Relaxed point defects in In2PdRh (Fm-3m)

Each is one defect in a periodic cell, named by the atoms that it adds and removes. Nearby atoms may have rearranged, and its site needn't be the most stable one. Unless it was free, the lattice is the bulk crystal's, which may come from another functional.

One Pd vacancy (In32Pd15Rh16), relaxed in r2SCAN:
63
Lattice="-6.4719 6.4719 -6.4719 6.4719 6.4719 -6.4719 6.4719 -6.4719 -6.4719" pbc="T T T"
In 4.864 4.864 -17.795
In 8.08 1.621 -14.552
In 4.864 4.864 -14.565
In 8.08 4.851 -14.552
In 1.621 8.08 -14.552
In 4.851 8.08 -14.552
Rh 3.236 3.236 -13
Pd 3.236 0.021 -12.923
Pd 0.021 3.236 -12.923
Pd 6.451 3.236 -12.923
Pd 3.236 6.451 -12.923
In 8.08 -1.608 -11.323
In 8.093 1.608 -11.336
In 11.323 1.608 -11.336
In 1.67 1.67 -11.274
In 4.802 1.67 -11.274
In 1.67 4.802 -11.274
In 4.802 4.802 -11.274
In -1.608 8.08 -11.323
In 1.608 8.093 -11.336
In 1.608 11.323 -11.336
Rh 3.236 -0.056 -9.708
Pd 0.021 0.021 -9.708
Pd 6.451 0.021 -9.708
Rh 9.708 0 -9.708
Rh -0.056 3.236 -9.708
Rh 6.528 3.236 -9.708
Pd 0.021 6.451 -9.708
Rh 3.236 6.528 -9.708
Pd 6.451 6.451 -9.708
Rh 0 9.708 -9.708
In 4.864 -4.851 -8.08
In 4.864 -1.621 -8.08
In 8.08 -1.608 -8.093
In 1.67 1.67 -8.142
In 4.802 1.67 -8.142
In 1.67 4.802 -8.142
In 4.802 4.802 -8.142
In -4.851 4.864 -8.08
In -1.621 4.864 -8.08
In -1.608 8.08 -8.093
Rh 3.236 -3.236 -6.472
Rh 0 0 -6.472
Pd 3.236 0.021 -6.493
Rh 6.472 0 -6.472
Rh -3.236 3.236 -6.472
Pd 0.021 3.236 -6.493
Pd 6.451 3.236 -6.493
Rh 0 6.472 -6.472
Pd 3.236 6.451 -6.493
Rh 3.236 3.236 -6.415
In 1.621 -1.608 -4.864
In 4.851 -1.608 -4.864
In -1.608 1.621 -4.864
In 1.608 1.608 -4.851
In -1.608 4.851 -4.864
Pd 3.236 -3.236 -3.236
Rh 3.236 0 -3.236
Pd -3.236 3.236 -3.236
Rh 0 3.236 -3.236
Pd 3.236 3.236 -3.236
In 1.608 1.608 -1.621
Rh 0 0 0
